Relaxed crystal structures

Cs2BaF4 (I4/mmm), relaxed in r2SCAN:
{"group": "I4/mmm", "cell": {"a": 5.039, "c": 15.005}, "sites": [["Cs", "4e", 0, 0, 0.3544], ["Ba", "2a", 0, 0, 0], ["F", "4c", 0, 0.5, 0], ["F", "4e", 0, 0, 0.1697]]}

Cs2MgI2Br2 (I4/mmm), relaxed in r2SCAN:
{"group": "I4/mmm", "cell": {"a": 5.889, "c": 17.625}, "sites": [["Cs", "4e", 0, 0, 0.3541], ["Mg", "2a", 0, 0, 0], ["I", "4c", 0, 0.5, 0], ["Br", "4e", 0, 0, 0.1501]]}
